Relaxed surfaces of Be4Ni3Si2 (R3m)

Miller indices refer to the conventional cell with roughly a = 3.7 Å, c = 22.8 Å. A slab's termination, or an adsorbate's site, needn't be the most stable one. Unless it was free, the lattice is the bulk crystal's, which may come from another functional.

A (0001) slab (8 Be, 6 Ni and 4 Si atoms), relaxed in PBEsol with the first 6 atoms held:
18
Lattice="3.6807 0 0 -1.8404 3.1876 0 0 0 27.734" pbc="T T F"
Be 0 0 11.539
Ni 0 2.125 12.293
Si 1.84 1.063 13.146
Si 0 2.125 14.588
Ni 1.84 1.063 15.443
Be 0 0 16.193
Si 0 0 7.061
Ni 0 2.125 7.797
Be 1.84 1.063 8.553
Ni 0 0 9.349
Be 0 2.125 10.034
Be 1.84 1.063 10.828
Ni 0 2.125 16.908
Be 1.84 1.063 17.707
Be 0 0 18.383
Be 0 2.125 19.164
Ni 1.84 1.063 19.92
Si 0 0 20.687

A (1 0 -1 10) slab (24 Be, 18 Ni and 12 Si atoms), relaxed in PBEsol with the first 18 atoms held:
54
Lattice="3.6807 0 0 0 13.0626 0 0 0 23.341" pbc="T T F"
Be 0 0.105 10.707
Be 0 2.701 10.73
Be 1.84 3.999 10.741
Si 0 7.938 10.713
Ni 1.84 11.867 10.698
Ni 1.84 1.38 10.75
Be 0 5.275 10.784
Ni 1.84 6.577 10.788
Si 0 10.506 10.775
Si 1.84 0.036 12.63
Ni 0 1.397 12.553
Be 1.84 2.698 12.561
Ni 0 3.972 12.605
Be 1.84 5.293 12.584
Be 0 6.592 12.595
Be 1.84 7.867 12.638
Ni 0 9.17 12.643
Si 1.84 10.531 12.567
Si 0 2.717 6.971
Si 0 5.246 6.992
Ni 1.84 6.644 6.982
Be 0 8.03 6.965
Be 0 10.517 7.032
Be 0 0.119 7.146
Ni 1.84 1.324 7.108
Ni 1.84 9.322 7.142
Be 1.84 11.834 7.227
Be 1.84 2.693 8.849
Si 1.84 5.313 8.824
Be 1.84 0.145 8.904
Si 1.84 7.873 8.873
Ni 0 9.252 8.887
Be 1.84 10.509 8.949
Ni 0 11.836 8.865
Be 0 1.472 8.953
Ni 0 3.965 8.982
Be 0 10.572 14.313
Si 0 0.105 14.438
Ni 1.84 4.005 14.378
Ni 1.84 6.586 14.421
Be 0 7.842 14.434
Be 1.84 9.18 14.433
Si 0 2.681 14.532
Be 0 5.283 14.514
Ni 1.84 11.771 14.531
Ni 0 9.282 16.054
Be 1.84 0.073 16.246
Ni 0 6.653 16.242
Be 0 11.736 16.171
Ni 0 1.306 16.346
Be 1.84 7.991 16.281
Be 1.84 10.414 16.333
Si 1.84 2.727 16.359
Si 1.84 5.254 16.371

A (11-20) slab (24 Be, 18 Ni and 12 Si atoms), relaxed in PBEsol:
54
Lattice="6.3752 0 0 2.1251 7.5983 0 0 0 23.1818" pbc="T T F"
Si 2.205 3.076 6.927
Si 6.306 4.529 6.87
Be 6.296 0.001 7.035
Ni 6.483 2.202 7.017
Ni 2.056 5.364 7.015
Be 4.219 6.099 7.03
Ni 6.306 6.84 7.047
Be 2.156 0.784 7.131
Be 4.314 1.443 7.066
Si 5.332 3.075 8.743
Si 3.165 4.521 8.772
Ni 5.287 5.355 8.841
Be 7.423 6.118 8.805
Ni 3.19 6.877 8.829
Be 5.322 0.765 8.934
Be 1.072 1.532 8.858
Ni 3.213 2.206 8.853
Be 5.34 7.594 8.858
Ni 6.357 2.23 10.642
Ni 2.134 5.371 10.646
Be 0.012 0.01 10.705
Be 2.13 0.751 10.656
Be 4.238 1.489 10.715
Si 2.125 3.074 10.672
Si 6.369 4.522 10.672
Be 4.255 6.114 10.675
Ni 6.386 6.834 10.667
Be 3.2 0.01 12.477
Be 5.318 0.751 12.526
Be 1.05 1.489 12.467
Ni 3.169 2.23 12.54
Si 5.313 3.074 12.51
Si 3.181 4.522 12.51
Ni 5.321 5.371 12.536
Be 7.443 6.114 12.507
Ni 3.198 6.834 12.515
Be 2.134 0.765 14.248
Be 4.259 1.532 14.323
Ni 6.4 2.206 14.329
Ni 2.1 5.355 14.341
Be 2.153 7.594 14.324
Si 2.145 3.075 14.439
Si 6.353 4.521 14.409
Be 4.236 6.118 14.377
Ni 6.377 6.877 14.353
Be 3.108 0.001 16.146
Be 5.344 0.784 16.051
Be 1.126 1.443 16.116
Ni 3.118 6.84 16.135
Ni 3.296 2.202 16.165
Ni 5.243 5.364 16.166
Be 7.407 6.099 16.152
Si 5.393 3.076 16.254
Si 3.119 4.529 16.311
